Relaxed structures: Pm-3m ZrIr3(111) on P6/mmm TaB2(0001)

1 cell of ZrIr3(111) on 3 of TaB2(0001), with [1-10] along [1-100]; the film is strained by −4.3% and −4.3% in the plane and +1.9% along its normal. The learned potential PET-MAD placed the film on the substrate, for up to three pairs of terminations. DFT then relaxed up to 6 Å on each side of the interface, with the rest of the substrate held and the rest of the film rigid, and the same atoms of each slab alone.

The strained slab of Pm-3m ZrIr3(111) alone (18 Ir and 6 Zr atoms), relaxed in r2SCAN+rVV10:
24
Lattice="0 5.3381 0 -4.623 -2.6691 0 0 0 25.6" pbc="T T F"
Zr -0.507 2.69 6.842
Ir -2.82 -1.316 7.066
Ir -0.476 0.025 7.053
Ir -2.83 1.384 7.053
Ir -3.603 0.023 9.285
Ir -1.27 1.367 9.289
Zr -3.587 2.693 9.347
Ir -1.268 4.013 9.285
Ir -4.362 -1.313 11.627
Zr -2.049 0.019 11.619
Ir -4.362 1.351 11.629
Ir -2.045 2.688 11.627
Ir -2.823 -1.322 13.952
Ir -0.511 0.012 13.952
Ir -2.824 1.347 13.952
Zr -0.511 2.682 13.952
Ir -3.59 0.012 16.256
Ir -1.283 1.345 16.258
Zr -3.594 2.682 16.265
Ir -1.282 4.015 16.256
Ir -4.362 -1.33 18.53
Ir -4.358 1.348 18.531
Ir -2.058 2.675 18.535
Zr -2.049 0.006 18.565

The interface (24 B, 18 Ir, 12 Ta and 6 Zr atoms), relaxed in r2SCAN+rVV10:
60
Lattice="0 5.3381 0 -4.623 -2.6691 0 0 0 38.4" pbc="T T F"
Ta -3.084 -0.001 6.664
Ta -0.002 -0.001 6.664
Ta -1.543 2.668 6.664
B -3.083 -1.779 8.216
B -1.543 -0.891 8.216
B -1.542 0.89 8.216
B -3.084 1.778 8.216
B -0.002 1.778 8.216
B -0.002 3.559 8.216
Ta -3.082 -0.001 9.881
Ta -1.541 2.668 9.881
Ta 0 5.337 9.881
B -3.082 -1.779 11.538
B -1.541 -0.89 11.538
B -1.541 0.89 11.538
B -3.082 1.779 11.538
B 0 1.779 11.538
B 0 3.559 11.538
Ta -3.082 0 13.193
Ta 0 0 13.193
Ta -1.541 2.669 13.193
B -1.539 0.893 14.836
B -3.08 1.783 14.836
B -0.006 1.783 14.838
B -3.076 3.556 14.838
B -0.001 3.556 14.837
B -1.543 4.446 14.837
Ta -3.08 0.003 16.438
Ta -0.001 5.337 16.431
Ta -1.54 2.67 16.516
B -3.103 -1.771 18.128
B -4.605 -0.905 18.128
B -1.536 -0.865 18.126
B -4.604 0.906 18.126
B -1.534 0.866 18.127
B -3.105 1.773 18.127
Zr -1.542 2.667 20.034
Ir -3.847 -1.326 20.169
Ir -1.56 -0.004 20.168
Ir -3.845 1.315 20.167
Ir -2.311 1.334 22.454
Ir -0.011 2.66 22.454
Ir -2.313 3.99 22.454
Zr -0.005 5.328 22.468
Zr -3.089 -0.013 24.776
Ir -0.778 1.323 24.8
Ir -3.087 2.656 24.8
Ir -0.776 3.993 24.792
Ir -3.86 -1.348 27.117
Ir -1.548 -0.015 27.117
Ir -3.86 1.321 27.117
Zr -1.548 2.655 27.117
Ir -2.319 1.319 29.423
Ir -0.004 2.655 29.421
Ir -2.318 3.989 29.422
Zr -0.008 5.325 29.43
Zr -3.085 -0.021 31.73
Ir -0.776 1.312 31.696
Ir -3.094 2.649 31.7
Ir -0.771 3.99 31.697
